Relaxed point defects in CsScTe2 (P63/mmc)

Each is one defect in a periodic cell, named by the atoms that it adds and removes. Nearby atoms may have rearranged, and its site needn't be the most stable one. Unless it was free, the lattice is the bulk crystal's, which may come from another functional.

One Te vacancy (Cs14Sc14Te27, charge +2), relaxed in r2SCAN+rVV10:
55
Lattice="8.6261 7.4704 0 -2.1565 11.2056 0 0 0 17.5526" pbc="T T T"
Sc 0.056 7.409 0.03
Sc 4.346 7.541 0.028
Sc 2.075 11.196 0.037
Sc 4.316 14.934 0.045
Te 2.186 6.182 1.622
Te 6.525 6.252 1.606
Te -0.054 9.954 1.625
Te 4.329 10.001 1.615
Te 6.468 13.629 1.603
Te 2.109 13.732 1.612
Cs 2.155 8.714 4.445
Cs 0.007 4.962 4.472
Cs 4.355 4.994 4.473
Cs 6.482 8.729 4.472
Cs -0.023 12.458 4.472
Cs 4.283 12.475 4.472
Cs 6.455 16.141 4.471
Te -0.003 2.491 7.157
Te 2.161 6.23 7.162
Te 6.471 6.223 7.184
Te -0.002 9.952 7.164
Te 4.304 9.961 7.167
Te 2.158 13.697 7.182
Te 6.466 13.696 7.184
Sc 2.168 3.74 8.766
Sc 0.012 7.467 8.779
Sc 4.313 7.478 8.779
Sc -2.153 11.197 8.768
Sc 2.149 11.198 8.779
Sc 6.463 11.209 8.769
Sc 4.316 14.941 8.8
Te 0.018 4.966 10.359
Te 4.316 4.999 10.387
Te 2.162 8.714 10.389
Te 6.482 8.731 10.359
Te 4.303 12.439 10.39
Te -0.013 12.45 10.358
Te 6.494 16.178 10.388
Cs 0.005 2.493 13.099
Cs 2.108 6.226 13.12
Cs 6.542 6.286 13.062
Cs 4.344 9.908 13.119
Cs 0.034 10.008 13.119
Cs 6.498 13.609 13.065
Cs 2.075 13.717 13.062
Te 4.454 5.074 15.88
Te 4.164 12.51 15.88
Te 6.494 16.022 15.882
Te 2.159 8.717 15.99
Te 0.007 4.874 16.095
Te 6.566 8.766 16.089
Te -0.09 12.505 16.09
Sc 2.443 3.909 17.391
Sc 6.183 11.357 17.392
Sc 6.481 18.349 17.393

One Te vacancy (Cs14Sc14Te27, charge +1, atomic moments summing to 0.5 μB), loosely relaxed in r2SCAN+rVV10:
55
Lattice="8.6261 7.4704 0 -2.1565 11.2056 0 0 0 17.5526" pbc="T T T"
Sc 0.044 7.424 0.029
Sc 4.344 7.537 0.031
Sc 2.083 11.203 0.038
Sc 4.311 14.929 0.045
Te 2.177 6.179 1.616
Te 6.521 6.251 1.612
Te -0.058 9.955 1.626
Te 4.327 9.991 1.63
Te 6.487 13.624 1.605
Te 2.107 13.724 1.629
Cs 0.01 4.98 4.424
Cs 4.346 4.994 4.423
Cs 2.155 8.709 4.395
Cs 6.469 8.722 4.424
Cs -0.008 12.452 4.428
Cs 4.293 12.474 4.421
Cs 6.453 16.135 4.425
Te -0.004 2.493 7.175
Te 2.167 6.233 7.175
Te 6.471 6.215 7.194
Te -0.002 9.942 7.178
Te 4.297 9.966 7.177
Te 2.164 13.7 7.19
Te 6.461 13.699 7.194
Sc 2.171 3.742 8.77
Sc 0.012 7.462 8.783
Sc 4.317 7.48 8.781
Sc -2.154 11.194 8.771
Sc 2.146 11.201 8.781
Sc 6.459 11.213 8.772
Sc 4.316 14.94 8.804
Te 0.018 4.963 10.356
Te 4.318 4.999 10.381
Te 2.163 8.715 10.38
Te 6.484 8.732 10.353
Te 4.301 12.437 10.385
Te -0.015 12.45 10.354
Te 6.495 16.177 10.381
Cs 0.001 2.495 13.148
Cs 6.546 6.296 13.096
Cs 6.498 13.598 13.096
Cs 2.067 13.722 13.098
Cs 2.107 6.226 13.168
Cs 4.348 9.907 13.164
Cs 0.039 10.01 13.163
Te 4.453 5.082 15.878
Te 4.168 12.502 15.876
Te 6.497 16.041 15.876
Te 2.165 8.723 15.982
Te 0.006 4.885 16.08
Te 6.556 8.767 16.071
Te -0.085 12.499 16.069
Sc 2.443 3.893 17.396
Sc 6.189 11.348 17.408
Sc 6.481 18.364 17.395

One Cs vacancy (Cs13Sc14Te28, charge -1), relaxed in r2SCAN+rVV10:
55
Lattice="8.6261 7.4704 0 -2.1565 11.2056 0 0 0 17.5526" pbc="T T T"
Sc 2.153 3.735 0.012
Sc -2.152 11.207 0.008
Sc 6.474 11.199 0.01
Te -0.004 2.487 1.64
Te 2.169 6.235 1.604
Te 6.466 6.219 1.601
Te -0.002 9.938 1.596
Te 4.292 9.965 1.594
Te 2.161 13.694 1.604
Te 6.465 13.704 1.599
Cs 0.005 4.995 4.387
Cs 4.305 4.973 4.387
Cs 2.156 8.717 4.387
Cs 6.454 8.716 4.385
Cs 0.006 12.447 4.385
Cs 4.314 12.45 4.387
Cs 6.464 16.188 4.387
Te -0.004 2.495 7.12
Te 2.17 6.235 7.156
Te 6.465 6.221 7.164
Te -0.003 9.941 7.163
Te 4.291 9.972 7.163
Te 2.162 13.698 7.157
Te 6.465 13.708 7.159
Sc 0.004 0.009 8.755
Sc 2.152 3.738 8.75
Sc 0.014 7.444 8.782
Sc 4.331 7.497 8.783
Sc 2.124 11.217 8.785
Sc 6.472 11.204 8.751
Sc 4.313 14.942 8.774
Te 0.005 4.936 10.34
Te 6.511 8.738 10.342
Te -0.033 12.481 10.346
Te 4.324 4.996 10.366
Te 2.159 8.717 10.399
Te 4.304 12.451 10.372
Te 6.483 16.174 10.364
Cs 2.086 6.122 13.158
Cs 6.542 6.328 13.159
Cs 4.442 9.947 13.157
Cs -0.048 10.075 13.159
Cs 6.531 13.586 13.161
Cs 2.035 13.7 13.16
Te 4.327 4.988 15.946
Te 2.161 8.714 15.919
Te 4.305 12.45 15.946
Te 6.484 16.168 15.949
Te 0.005 4.932 15.975
Te 6.514 8.734 15.978
Te -0.036 12.476 15.975
Sc 0.014 7.438 17.53
Sc 4.333 7.489 17.529
Sc 2.125 11.212 17.529
Sc 4.315 14.939 17.54

One Sc vacancy (Cs14Sc13Te28, charge -3), relaxed in r2SCAN+rVV10:
55
Lattice="8.6261 7.4704 0 -2.1565 11.2056 0 0 0 17.5526" pbc="T T T"
Sc 2.122 3.666 0.01
Sc 4.394 7.465 0.008
Sc 6.518 11.139 -0.001
Te 2.149 6.224 1.556
Te 4.337 9.974 1.605
Te 2.164 13.669 1.6
Te 6.448 13.702 1.601
Te 0.015 2.597 1.658
Te 6.347 6.155 1.664
Te 0.117 9.886 1.651
Cs 6.513 8.699 4.227
Cs -0.021 12.413 4.226
Cs 6.464 16.228 4.222
Cs 4.206 4.924 4.293
Cs 0.003 5.08 4.289
Cs 2.254 8.652 4.291
Cs 4.314 12.453 4.287
Te 0.007 2.49 7.154
Te 2.154 6.225 7.192
Te 6.463 6.229 7.153
Te -0.003 9.952 7.156
Te 4.324 9.958 7.161
Te 2.147 13.685 7.164
Te 6.464 13.708 7.161
Sc 2.16 3.724 8.782
Sc -0.007 7.472 8.782
Sc 4.322 7.475 8.78
Sc -2.155 11.204 8.774
Sc 2.152 11.198 8.766
Sc 6.481 11.201 8.764
Sc 4.314 14.95 8.766
Te 0.01 4.966 10.386
Te 4.327 4.988 10.385
Te 2.151 8.715 10.386
Te 6.478 8.722 10.391
Te 0.012 12.444 10.393
Te 4.321 12.448 10.354
Te 6.469 16.183 10.394
Cs 0.014 2.441 13.325
Cs 2.162 6.219 13.261
Cs 6.5 6.257 13.32
Cs -0.032 9.969 13.319
Cs 4.225 10.016 13.256
Cs 6.474 13.589 13.256
Cs 2.27 13.747 13.254
Te 0.03 4.968 15.945
Te 4.314 5 15.946
Te 2.143 8.694 15.943
Te 6.363 8.781 15.897
Te 0.131 12.512 15.884
Te 6.464 16.072 15.891
Te 4.33 12.444 15.993
Sc -0.038 7.529 17.549
Sc 2.085 11.203 17.539
Sc 4.355 15.003 17.536

One Sc vacancy (Cs14Sc13Te28, charge -2, atomic moments summing to 0.6 μB), relaxed in r2SCAN+rVV10:
55
Lattice="8.6261 7.4704 0 -2.1565 11.2056 0 0 0 17.5526" pbc="T T T"
Sc -0.022 7.533 0.019
Sc 2.093 11.197 0.012
Sc 4.349 14.997 0.005
Te 0.008 2.596 1.63
Te 2.136 6.21 1.567
Te 6.36 6.184 1.644
Te 0.066 9.926 1.629
Te 4.325 9.975 1.598
Te 2.154 13.694 1.606
Te 6.457 13.691 1.608
Cs 4.214 4.939 4.345
Cs -0.005 5.065 4.348
Cs 2.224 8.668 4.326
Cs 6.508 8.712 4.277
Cs -0.033 12.422 4.277
Cs 4.305 12.455 4.33
Cs 6.457 16.232 4.269
Te 0.009 2.489 7.16
Te 2.155 6.227 7.203
Te 6.463 6.231 7.158
Te -0.003 9.951 7.159
Te 4.325 9.955 7.163
Te 2.144 13.683 7.169
Te 6.465 13.71 7.167
Sc 2.162 3.723 8.785
Sc -0.006 7.472 8.784
Sc 4.324 7.476 8.783
Sc -2.154 11.203 8.774
Sc 2.153 11.195 8.763
Sc 6.483 11.2 8.76
Sc 4.314 14.948 8.762
Te 4.323 12.443 10.343
Te 0.012 4.962 10.379
Te 4.332 4.989 10.38
Te 2.152 8.716 10.382
Te 6.479 8.722 10.387
Te 0.014 12.439 10.39
Te 6.468 16.181 10.387
Cs 2.171 6.215 13.219
Cs 4.253 10.002 13.223
Cs 6.482 13.604 13.2
Cs 2.264 13.731 13.204
Cs 0.021 2.438 13.279
Cs 6.511 6.248 13.27
Cs -0.03 9.957 13.271
Te 0.019 4.979 15.94
Te 4.323 4.978 15.941
Te 2.152 8.696 15.949
Te 6.411 8.744 15.917
Te 0.119 12.488 15.902
Te 6.468 16.074 15.917
Te 4.341 12.46 15.981
Sc 2.128 3.673 17.542
Sc 4.384 7.474 17.535
Sc 6.498 11.137 17.528

One interstitial Te atom (Cs14Sc14Te29, charge -2), loosely relaxed in r2SCAN+rVV10:
57
Lattice="8.6261 7.4704 0 -2.1565 11.2056 0 0 0 17.5526" pbc="T T T"
Te 2.142 13.716 1.328
Te -0.024 2.508 1.526
Te 6.499 6.232 1.539
Te 2.138 6.279 1.507
Te -0.035 9.913 1.504
Te 4.291 9.938 1.535
Te 6.531 13.693 1.498
Te 2.107 13.585 4.298
Cs 0.356 4.861 4.393
Cs 4.253 5.78 4.416
Cs 6.416 8.713 4.382
Cs 2.061 9.016 4.389
Cs -0.825 11.895 4.413
Cs 5.139 12.084 4.411
Cs 6.263 15.911 4.391
Te -0.034 2.509 7.244
Te 6.507 6.243 7.236
Te 4.298 9.93 7.245
Te 2.131 6.285 7.269
Te -0.035 9.901 7.284
Te 6.539 13.698 7.282
Te 2.145 13.715 7.361
Sc 2.153 3.772 8.845
Sc 4.319 7.474 8.849
Sc 2.14 11.206 8.837
Sc 6.469 11.212 8.849
Sc 4.327 14.947 8.841
Sc 0.007 0.008 8.862
Sc 0.004 7.47 8.906
Te 4.333 5 10.438
Te 6.474 8.722 10.432
Te 4.317 12.445 10.422
Te -0.007 12.471 10.429
Te -0.007 4.972 10.472
Te 2.177 8.73 10.455
Te 6.468 16.203 10.459
Cs 0.007 2.477 13.161
Cs 2.169 6.214 13.156
Cs 6.469 6.247 13.161
Cs 0.022 9.987 13.156
Cs 4.343 9.973 13.167
Cs 2.159 13.711 13.168
Cs 6.428 13.694 13.156
Te -0.021 4.985 15.86
Te 4.33 5.012 15.882
Te 2.174 8.718 15.868
Te 6.476 8.72 15.905
Te 4.316 12.442 15.899
Te -0.017 12.467 15.895
Te 6.481 16.204 15.868
Sc 0.002 7.475 17.442
Sc 0.008 0.008 17.472
Sc 2.131 3.786 17.456
Sc 4.321 7.475 17.483
Sc 2.138 11.177 17.471
Sc 6.461 11.21 17.483
Sc 4.348 14.957 17.462

One interstitial Te atom (Cs14Sc14Te29, charge -1, atomic moments summing to 0.6 μB), loosely relaxed in r2SCAN+rVV10:
57
Lattice="8.6261 7.4704 0 -2.1565 11.2056 0 0 0 17.5526" pbc="T T T"
Te 2.144 13.701 1.372
Te -0.031 2.512 1.528
Te 6.506 6.236 1.541
Te 2.135 6.282 1.508
Te -0.036 9.914 1.495
Te 4.294 9.938 1.536
Te 6.536 13.691 1.497
Te 2.101 13.607 4.322
Cs 0.35 4.871 4.388
Cs 4.247 5.81 4.405
Cs 6.413 8.728 4.382
Cs 2.06 9.016 4.387
Cs -0.833 11.89 4.399
Cs 5.137 12.085 4.4
Cs 6.275 15.924 4.388
Te -0.038 2.516 7.249
Te 6.51 6.243 7.237
Te 4.297 9.933 7.24
Te 2.131 6.288 7.267
Te -0.035 9.909 7.286
Te 2.144 13.704 7.343
Te 6.542 13.696 7.283
Sc 2.138 3.778 8.832
Sc 4.321 7.474 8.84
Sc 2.144 11.182 8.833
Sc 6.46 11.209 8.845
Sc 4.346 14.95 8.829
Sc 0.006 0.012 8.853
Sc 0.007 7.473 8.903
Te 4.334 4.989 10.407
Te 6.473 8.719 10.424
Te 4.309 12.449 10.412
Te 0.002 12.473 10.406
Te -0.012 4.969 10.46
Te 2.184 8.723 10.459
Te 6.468 16.206 10.453
Cs 0.01 2.466 13.162
Cs 2.18 6.208 13.159
Cs 6.447 6.237 13.163
Cs 0.021 9.991 13.158
Cs 4.342 9.992 13.163
Cs 2.161 13.706 13.164
Cs 6.432 13.693 13.158
Te -0.021 4.977 15.864
Te 4.333 4.992 15.915
Te 2.181 8.709 15.866
Te 6.472 8.718 15.907
Te 4.312 12.448 15.913
Te -0.003 12.466 15.913
Te 6.477 16.207 15.871
Sc 0.003 7.473 17.438
Sc 0.005 0.013 17.477
Sc 2.119 3.785 17.478
Sc 4.324 7.471 17.491
Sc 2.142 11.157 17.479
Sc 6.458 11.206 17.485
Sc 4.364 14.959 17.486

One interstitial Cs atom (Cs15Sc14Te28, charge +1), loosely relaxed in r2SCAN+rVV10:
57
Lattice="8.6261 7.4704 0 -2.1565 11.2056 0 0 0 17.5526" pbc="T T T"
Te 4.264 10.079 1.543
Te 6.59 13.714 1.488
Te 2.302 13.799 1.482
Te 0.043 2.569 1.562
Te 2.244 6.264 1.585
Te 6.554 6.278 1.617
Te 0.01 10.016 1.595
Cs 0.174 0.452 4.384
Cs 0.163 4.923 4.388
Cs 4.334 4.872 4.387
Cs 1.882 8.544 4.382
Cs 5.496 8.489 4.372
Cs 1.349 12.096 4.366
Cs 4.841 12.396 4.389
Cs 6.443 15.75 4.375
Te 6.558 6.273 7.136
Te 0.04 2.584 7.201
Te 2.243 6.264 7.167
Te 0.016 10.022 7.173
Te 4.27 10.074 7.213
Te 6.594 13.719 7.264
Te 2.295 13.799 7.253
Sc 0.051 0.079 8.791
Sc 2.234 3.809 8.805
Sc 0.097 7.531 8.809
Sc 4.369 7.533 8.765
Sc 2.193 11.299 8.832
Sc 6.516 11.262 8.831
Sc 4.423 15.016 8.827
Te 0.081 5.042 10.395
Te 4.406 5.072 10.378
Te 2.234 8.784 10.379
Te 6.516 8.762 10.362
Te 0.045 12.531 10.387
Te 4.375 12.527 10.427
Te 6.571 16.272 10.378
Cs 0.033 2.557 13.146
Cs 2.237 6.302 13.149
Cs 6.556 6.28 13.149
Cs 4.373 10.01 13.145
Cs 2.203 13.787 13.142
Cs 6.558 13.779 13.146
Cs 0.112 10.041 13.151
Te 0.078 5.041 15.926
Te 4.404 5.071 15.947
Te 2.232 8.779 15.929
Te 0.043 12.533 15.93
Te 4.379 12.522 15.907
Te 6.574 16.271 15.923
Te 6.517 8.761 15.957
Sc 0.052 0.071 17.523
Sc 2.23 3.808 17.51
Sc 0.095 7.531 17.504
Sc 4.366 7.536 17.542
Sc 2.185 11.29 17.476
Sc 6.521 11.253 17.492
Sc 4.432 15.023 17.481

One interstitial Sc atom (Cs14Sc15Te28, charge +3), relaxed in r2SCAN+rVV10:
57
Lattice="8.6261 7.4704 0 -2.1565 11.2056 0 0 0 17.5526" pbc="T T T"
Sc 0.003 12.445 1.275
Te -0.145 2.55 1.593
Te 6.405 6.198 1.615
Te 2.158 6.288 1.619
Te 0.011 9.795 1.613
Te 4.369 9.939 1.616
Te 6.466 13.699 1.574
Te 2.294 13.777 1.611
Cs -0.01 5.008 4.513
Cs 4.298 4.996 4.533
Cs 2.181 8.72 4.536
Cs 6.462 8.693 4.538
Cs 4.345 12.444 4.52
Cs 6.444 16.164 4.515
Cs 0 12.45 4.784
Te -0.03 2.512 7.216
Te 2.151 6.222 7.189
Te 6.47 6.223 7.193
Te -0.008 9.927 7.215
Te 4.311 9.965 7.195
Te 2.186 13.708 7.216
Te 6.468 13.696 7.2
Sc 2.164 3.744 8.792
Sc 0.003 7.443 8.8
Sc 4.315 7.47 8.782
Sc 8.617 7.472 8.792
Sc 2.161 11.196 8.793
Sc 6.447 11.217 8.804
Sc 4.337 14.955 8.803
Te 0.007 4.96 10.384
Te 4.324 4.983 10.372
Te 2.159 8.707 10.371
Te 6.469 8.717 10.375
Te 0.004 12.452 10.361
Te 4.3 12.458 10.388
Te 6.493 16.197 10.383
Cs 0.018 2.451 13.042
Cs 2.165 6.216 13.024
Cs 6.48 6.228 13.024
Cs 0.029 9.994 13.038
Cs 4.302 9.958 13.023
Cs 2.116 13.705 13.042
Cs 6.477 13.697 13.005
Te -0.038 4.954 15.866
Te 4.377 5.001 15.888
Te 2.138 8.65 15.886
Te 6.421 8.755 15.878
Te 4.316 12.508 15.852
Te 6.524 16.164 15.867
Te 0.003 12.454 16.106
Sc 2.183 4.091 17.412
Sc 8.301 7.315 17.405
Sc 2.458 10.998 17.399
Sc -0.015 7.354 17.479
Sc 4.319 7.474 17.509
Sc 6.372 11.28 17.479
Sc 4.419 14.983 17.471

One interstitial Sc atom (Cs14Sc15Te28, charge +2, atomic moments summing to 0.7 μB), relaxed in r2SCAN+rVV10:
57
Lattice="8.6261 7.4704 0 -2.1565 11.2056 0 0 0 17.5526" pbc="T T T"
Sc 0.078 12.393 1.269
Te -0.095 2.536 1.594
Te 6.407 6.208 1.603
Te 2.152 6.28 1.614
Te 4.359 9.942 1.612
Te 6.474 13.678 1.564
Te 2.306 13.849 1.643
Te -0.076 9.739 1.65
Cs -0.013 5.015 4.47
Cs 4.299 5.033 4.5
Cs 2.183 8.721 4.481
Cs 6.455 8.691 4.48
Cs 4.352 12.44 4.472
Cs 6.394 16.137 4.49
Cs -0.008 12.453 4.715
Te -0.029 2.51 7.205
Te 2.152 6.228 7.182
Te 6.469 6.227 7.191
Te -0.01 9.928 7.199
Te 4.31 9.964 7.188
Te 2.186 13.708 7.202
Te 6.466 13.69 7.201
Sc 2.165 3.744 8.787
Sc 0.004 7.446 8.797
Sc 4.314 7.471 8.785
Sc 8.619 7.472 8.789
Sc 2.158 11.196 8.79
Sc 6.448 11.213 8.805
Sc 4.334 14.955 8.804
Te 0.011 4.96 10.385
Te 4.321 4.981 10.38
Te 2.155 8.709 10.377
Te 6.47 8.716 10.382
Te 0.004 12.452 10.363
Te 4.3 12.456 10.391
Te 6.495 16.197 10.386
Cs 6.492 13.695 13.045
Cs 0.013 2.451 13.083
Cs 2.168 6.215 13.067
Cs 6.488 6.223 13.06
Cs 0.034 9.998 13.092
Cs 4.302 9.955 13.074
Cs 2.118 13.701 13.093
Te -0.025 4.95 15.873
Te 4.382 5.002 15.897
Te 2.142 8.646 15.891
Te 6.418 8.741 15.881
Te 4.355 12.513 15.852
Te 6.519 16.16 15.867
Te -0.016 12.464 16.067
Sc 2.188 4.063 17.413
Sc 8.348 7.326 17.418
Sc 2.37 11.087 17.409
Sc -0.002 7.375 17.473
Sc 4.308 7.5 17.511
Sc 6.373 11.253 17.482
Sc 4.409 14.969 17.478

Te in place of one Cs atom (Cs13Sc14Te29, charge +1), loosely relaxed in r2SCAN+rVV10:
56
Lattice="8.6261 7.4704 0 -2.1565 11.2056 0 0 0 17.5526" pbc="T T T"
Sc -0.021 7.481 0.013
Sc 2.155 3.705 0.051
Sc 4.107 7.351 0.05
Te 4.412 9.904 1.436
Te 6.462 6.32 1.462
Te -0.038 2.461 1.556
Te 0.041 9.978 1.607
Te 2.186 13.679 1.618
Te 6.447 13.729 1.631
Te 2.116 6.207 1.693
Cs -0.071 4.92 4.389
Cs 4.425 4.991 4.391
Cs 6.447 8.705 4.39
Cs 2.247 8.805 4.392
Cs 4.31 12.316 4.392
Cs -0.032 12.509 4.39
Cs 6.415 16.27 4.389
Te 2.106 6.207 7.08
Te 6.439 13.734 7.141
Te -0.046 2.466 7.22
Te 0.033 9.983 7.165
Te 2.18 13.68 7.156
Te 6.451 6.32 7.312
Te 4.404 9.906 7.338
Sc 2.147 3.705 8.726
Sc 4.094 7.35 8.724
Sc -0.028 7.486 8.762
Sc -2.047 11.184 8.827
Sc 2.189 11.207 8.811
Sc 6.517 11.352 8.825
Sc 4.299 14.96 8.787
Te 0.063 5.004 10.308
Te 4.281 4.98 10.354
Te 2.133 8.693 10.396
Te 0.021 12.494 10.376
Te 4.309 12.495 10.41
Te 6.49 16.157 10.388
Te 6.725 8.863 10.674
Cs 6.423 6.003 13.163
Cs 2.085 6.098 13.163
Te 8.207 9.339 13.162
Cs -0.049 10.028 13.162
Cs 4.228 9.988 13.163
Cs 6.614 13.472 13.165
Cs 2.055 13.724 13.161
Te 6.73 8.858 15.658
Te 2.141 8.69 15.939
Te 4.318 12.49 15.924
Te 6.495 16.154 15.945
Te 0.072 5.001 16.019
Te 4.29 4.977 15.981
Te 0.031 12.492 15.959
Sc -2.037 11.181 17.501
Sc 2.196 11.204 17.519
Sc 6.528 11.345 17.503
Sc 4.308 14.957 17.544

Te in place of one Cs atom (Cs13Sc14Te29, charge -1), loosely relaxed in r2SCAN+rVV10:
56
Lattice="8.6261 7.4704 0 -2.1565 11.2056 0 0 0 17.5526" pbc="T T T"
Sc 4.302 7.391 0.009
Sc 2.172 11.16 0.015
Sc 2.251 3.592 0.089
Sc 6.376 11.058 0.07
Sc 6.455 18.642 0.068
Te 2.091 6.162 1.549
Te 6.541 13.641 1.526
Te 6.451 6.137 1.628
Te 0.007 9.892 1.632
Te -0.007 2.427 1.689
Te 4.269 9.874 1.662
Te 2.23 13.628 1.66
Cs -0.005 4.993 4.393
Cs 4.25 4.977 4.375
Cs 2.142 8.65 4.402
Cs 6.448 8.662 4.407
Cs 0.026 12.415 4.401
Cs 4.391 12.429 4.393
Cs 6.45 16.133 4.376
Te -0.01 2.498 7.091
Te 2.174 6.24 7.134
Te 6.451 6.206 7.122
Te -0.007 9.95 7.114
Te 4.289 9.971 7.135
Te 2.165 13.71 7.118
Te 6.462 13.718 7.143
Sc 2.148 3.754 8.721
Sc 0.023 7.477 8.747
Sc 8.62 7.478 8.696
Sc 2.123 11.233 8.738
Sc 6.461 11.226 8.728
Sc 4.308 14.947 8.749
Sc 4.331 7.5 8.753
Te 0 4.996 10.227
Te 4.333 5.001 10.344
Te 6.518 8.735 10.278
Te -0.053 12.475 10.262
Te 4.274 12.474 10.347
Te 6.485 16.207 10.318
Te 2.176 8.771 10.363
Cs 2.154 6.287 13.101
Cs 6.548 6.372 13.125
Cs 4.651 10.012 13.139
Cs -0.054 10.156 13.129
Cs 1.839 13.726 13.147
Cs 6.454 13.723 13.1
Te 0.015 3.405 13.552
Te 2.184 8.707 15.908
Te 6.488 16.166 15.943
Te 0.012 4.686 16.031
Te 4.329 4.92 15.965
Te 4.307 12.401 15.956
Te 6.469 8.625 16.067
Te 0.006 12.37 16.089
Sc 0.021 7.553 17.518
Sc 4.343 14.887 17.536

Te in place of one Cs atom (Cs13Sc14Te29, charge -3), loosely relaxed in r2SCAN+rVV10:
56
Lattice="8.6261 7.4704 0 -2.1565 11.2056 0 0 0 17.5526" pbc="T T T"
Sc 0.024 7.446 0.031
Sc 4.32 7.489 0.019
Sc 2.129 11.191 0.022
Sc 4.312 14.932 0.003
Sc 2.165 3.742 0.105
Sc -2.152 11.179 0.122
Sc 6.455 11.198 0.107
Te 2.187 13.685 1.648
Te -0.004 2.486 1.745
Te 2.182 6.24 1.676
Te 6.44 6.18 1.653
Te 0.01 9.918 1.678
Te 4.275 9.957 1.665
Te 6.447 13.719 1.65
Cs 4.286 4.939 4.386
Cs -0.007 5.059 4.387
Cs 2.171 8.703 4.385
Cs 6.4 8.669 4.387
Cs 0.063 12.419 4.387
Cs 4.329 12.434 4.386
Cs 6.452 16.195 4.386
Te -0.004 2.486 7.032
Te 2.181 6.239 7.102
Te 6.44 6.18 7.123
Te 0.009 9.918 7.1
Te 4.275 9.958 7.114
Te 2.187 13.686 7.129
Te 6.447 13.719 7.127
Sc 2.165 3.741 8.672
Sc 0.023 7.446 8.747
Sc -2.153 11.18 8.655
Sc 6.455 11.198 8.671
Sc 4.32 7.489 8.759
Sc 2.128 11.191 8.755
Sc 4.312 14.932 8.774
Te 0.002 4.942 10.173
Te 6.52 8.722 10.17
Te -0.042 12.459 10.165
Te 6.491 16.157 10.347
Te 4.33 4.993 10.364
Te 2.158 8.707 10.419
Te 4.293 12.438 10.363
Te 0.005 2.468 13.162
Cs 1.947 5.925 13.164
Cs 6.646 6.497 13.164
Cs 4.69 9.91 13.165
Cs -0.138 10.267 13.164
Cs 6.645 13.383 13.164
Cs 1.805 13.668 13.165
Te 2.158 8.707 15.91
Te 4.331 4.993 15.965
Te 4.292 12.437 15.967
Te 6.491 16.155 15.983
Te 0.001 4.942 16.158
Te 6.52 8.721 16.162
Te -0.041 12.459 16.167

Te in place of one Cs atom (Cs13Sc14Te29, charge -2, atomic moments summing to 0.6 μB), relaxed in r2SCAN+rVV10:
56
Lattice="8.6261 7.4704 0 -2.1565 11.2056 0 0 0 17.5526" pbc="T T T"
Sc 0.015 7.457 0.021
Sc 4.312 7.474 0.018
Sc 2.143 11.188 0.021
Sc 2.166 3.732 0.075
Sc 6.457 11.2 0.074
Sc 6.471 18.657 0.082
Te 6.449 6.184 1.643
Te 2.189 13.686 1.644
Te 6.447 13.714 1.639
Te -0.006 2.482 1.717
Te 2.169 6.232 1.656
Te 0.006 9.926 1.664
Te 4.284 9.955 1.653
Cs 4.298 4.947 4.384
Cs -0.012 5.025 4.383
Cs 2.159 8.705 4.384
Cs 6.425 8.672 4.384
Cs 0.041 12.427 4.384
Cs 4.333 12.438 4.384
Cs 6.451 16.19 4.383
Te -0.007 2.482 7.067
Te 2.17 6.233 7.129
Te 6.449 6.182 7.14
Te 0.004 9.924 7.119
Te 4.282 9.954 7.13
Te 2.188 13.685 7.14
Te 6.447 13.714 7.144
Sc 2.166 3.731 8.702
Sc 6.456 11.2 8.703
Sc 6.471 18.656 8.695
Sc 0.014 7.457 8.757
Sc 4.313 7.474 8.76
Sc 2.141 11.188 8.757
Sc 4.312 14.93 8.791
Te 0.003 4.952 10.211
Te 6.493 8.714 10.215
Te -0.015 12.448 10.212
Te 4.325 4.988 10.372
Te 2.16 8.704 10.413
Te 4.295 12.434 10.373
Te 6.488 16.161 10.366
Te 0.012 2.5 13.16
Cs 1.978 5.98 13.167
Cs 6.615 6.462 13.167
Cs 4.625 9.91 13.167
Cs -0.111 10.229 13.167
Cs 6.623 13.439 13.167
Cs 1.869 13.669 13.167
Te 2.16 8.706 15.912
Te 4.324 4.989 15.952
Te 4.295 12.435 15.952
Te 6.49 16.162 15.96
Te 0.004 4.953 16.113
Te 6.492 8.714 16.111
Te -0.013 12.449 16.113
Sc 4.313 14.931 17.54

Te in place of one Sc atom (Cs14Sc13Te29, charge +1), relaxed in r2SCAN+rVV10:
56
Lattice="8.6261 7.4704 0 -2.1565 11.2056 0 0 0 17.5526" pbc="T T T"
Sc 2.221 11.196 0.005
Sc 4.274 14.891 0.008
Te 0 2.545 1.583
Te 2.149 6.213 1.634
Te 6.414 6.205 1.587
Te 0.052 9.939 1.595
Te 4.319 9.948 1.595
Te 2.155 13.7 1.6
Te 6.473 13.693 1.605
Cs -0.015 4.982 4.437
Cs 4.31 4.974 4.43
Cs 2.163 8.712 4.428
Cs 6.474 8.717 4.402
Cs 4.309 12.448 4.411
Cs -0.004 12.463 4.404
Cs 6.465 16.186 4.399
Te -0.005 2.489 7.18
Te 2.154 6.226 7.17
Te 6.468 6.229 7.177
Te -0.006 9.961 7.173
Te 4.316 9.963 7.174
Te 2.155 13.69 7.173
Te 6.46 13.699 7.174
Sc 0 0 8.766
Sc 2.16 3.732 8.764
Sc -0.003 7.469 8.763
Sc 4.313 7.474 8.765
Sc 2.156 11.203 8.764
Sc 6.47 11.207 8.77
Sc 4.312 14.942 8.765
Te 0.01 4.975 10.357
Te 4.318 4.985 10.355
Te 2.153 8.715 10.357
Te 6.475 8.711 10.36
Te 0 12.446 10.357
Te 4.314 12.451 10.365
Te 6.473 16.191 10.355
Cs 0.005 2.491 13.127
Cs 2.161 6.228 13.123
Cs 6.468 6.212 13.118
Cs -0.001 9.956 13.12
Cs 4.31 9.962 13.096
Cs 2.156 13.699 13.093
Cs 6.485 13.696 13.086
Te -0.004 4.988 15.92
Te 4.308 4.97 15.93
Te 2.155 8.727 15.934
Te 6.419 8.731 15.941
Te 4.323 12.463 15.91
Te 0.052 12.469 15.951
Te 6.47 16.129 15.96
Te 0 -0.001 17.539
Sc 2.184 3.787 17.528
Sc 0.031 7.418 17.545
Sc 4.249 7.47 17.529
Sc 6.45 11.26 17.541
